Relaxed surfaces of Co5Ir3P4 (P-43m)

Miller indices refer to the conventional cell with roughly a = 5.3 Å. A slab's termination, or an adsorbate's site, needn't be the most stable one. Unless it was free, the lattice is the bulk crystal's, which may come from another functional.

A (100) slab (10 Co, 6 Ir and 8 P atoms), relaxed in RPBE with the first 14 atoms held:
24
Lattice="5.3692 0 0 0 5.3692 0 0 0 23.6838" pbc="T T F"
P 4.079 1.29 6.035
P 1.29 4.079 6.037
Co 5.368 0.001 7.246
Co 0.001 2.685 7.182
Ir 2.686 2.684 7.196
Co 2.684 5.369 7.182
P 1.31 1.31 8.53
P 4.059 4.059 8.53
Co 0 0 9.905
Ir 2.685 0 9.905
Ir 0 2.685 9.905
Co 2.685 2.685 9.905
P 4.059 1.31 11.279
P 1.31 4.059 11.279
Co 5.367 0.002 12.575
Co 0.007 2.682 12.583
Ir 2.692 2.678 12.588
Co 2.687 5.362 12.583
P 1.308 1.29 13.901
P 4.079 4.061 13.901
Co 5.036 0.334 15.123
Co 3.045 2.325 15.152
Ir 0.341 2.997 15.159
Ir 2.373 5.028 15.159

A (100) slab with N added as an adsorbate (10 Co, 6 Ir, 1 N and 8 P atoms), relaxed in RPBE with the first 14 atoms held:
25
Lattice="5.3692 0 0 0 5.3692 0 0 0 23.6838" pbc="T T F"
P 4.079 1.29 6.035
P 1.29 4.079 6.037
Co 5.368 0.001 7.246
Co 0.001 2.685 7.182
Ir 2.686 2.684 7.196
Co 2.684 5.369 7.182
P 1.31 1.31 8.53
P 4.059 4.059 8.53
Co 0 0 9.905
Ir 2.685 0 9.905
Ir 0 2.685 9.905
Co 2.685 2.685 9.905
P 4.059 1.31 11.279
P 1.31 4.059 11.279
Co 0.007 2.682 12.567
Ir 2.683 2.669 12.59
Co 2.682 5.354 12.599
Co 5.359 5.363 12.574
P 1.27 1.297 13.882
P 4.1 4.018 13.89
Ir 0.456 3.082 15.142
Co 5.069 0.292 15.182
Co 3.034 2.384 15.214
Ir 2.458 5.118 15.235
N 3.709 1.003 16.087

A (100) slab with N added as an adsorbate (10 Co, 6 Ir, 1 N and 8 P atoms), relaxed in RPBE with the first 14 atoms held:
25
Lattice="5.3692 0 0 0 5.3692 0 0 0 23.6838" pbc="T T F"
P 4.079 1.29 6.035
P 1.29 4.079 6.037
Co 5.368 0.001 7.246
Co 0.001 2.685 7.182
Ir 2.686 2.684 7.196
Co 2.684 5.369 7.182
P 1.31 1.31 8.53
P 4.059 4.059 8.53
Co 0 0 9.905
Ir 2.685 0 9.905
Ir 0 2.685 9.905
Co 2.685 2.685 9.905
P 4.059 1.31 11.279
P 1.31 4.059 11.279
Co 5.368 0.001 12.573
Co 0.005 2.682 12.574
Ir 2.688 2.681 12.583
Co 2.687 5.364 12.574
P 1.311 1.294 13.888
P 4.075 4.058 13.888
Co 5.243 0.126 15.188
Co 2.809 2.561 15.226
Ir 0.078 2.748 15.203
Ir 2.621 5.291 15.203
N 4.026 1.343 15.846

A (100) slab with O added as an adsorbate (10 Co, 6 Ir, 1 O and 8 P atoms), relaxed in RPBE with the first 14 atoms held:
25
Lattice="5.3692 0 0 0 5.3692 0 0 0 23.6838" pbc="T T F"
P 4.079 1.29 6.035
P 1.29 4.079 6.037
Co 5.368 0.001 7.246
Co 0.001 2.685 7.182
Ir 2.686 2.684 7.196
Co 2.684 5.369 7.182
P 1.31 1.31 8.53
P 4.059 4.059 8.53
Co 0 0 9.905
Ir 2.685 0 9.905
Ir 0 2.685 9.905
Co 2.685 2.685 9.905
P 4.059 1.31 11.279
P 1.31 4.059 11.279
Co 0.004 2.68 12.558
Ir 2.68 2.668 12.597
Co 2.678 5.348 12.609
Co 5.358 5.36 12.572
P 1.274 1.286 13.873
P 4.105 4.033 13.887
Ir 0.535 3.144 15.082
Co 5.095 0.321 15.18
Co 3.097 2.441 15.221
Ir 2.439 5.099 15.243
O 3.719 1.017 16.194

A (100) slab with O added as an adsorbate (10 Co, 6 Ir, 1 O and 8 P atoms), relaxed in RPBE with the first 14 atoms held:
25
Lattice="5.3692 0 0 0 5.3692 0 0 0 23.6838" pbc="T T F"
P 4.079 1.29 6.035
P 1.29 4.079 6.037
Co 5.368 0.001 7.246
Co 0.001 2.685 7.182
Ir 2.686 2.684 7.196
Co 2.684 5.369 7.182
P 1.31 1.31 8.53
P 4.059 4.059 8.53
Co 0 0 9.905
Ir 2.685 0 9.905
Ir 0 2.685 9.905
Co 2.685 2.685 9.905
P 4.059 1.31 11.279
P 1.31 4.059 11.279
Co 5.365 0.005 12.574
Co 0.012 2.689 12.583
Ir 2.693 2.676 12.586
Co 2.68 5.357 12.583
P 1.306 1.287 13.883
P 4.083 4.063 13.883
Co 5.066 0.304 15.184
Co 2.995 2.375 15.214
Ir 0.389 3.039 15.181
Ir 2.331 4.98 15.181
O 4.033 1.336 16.201
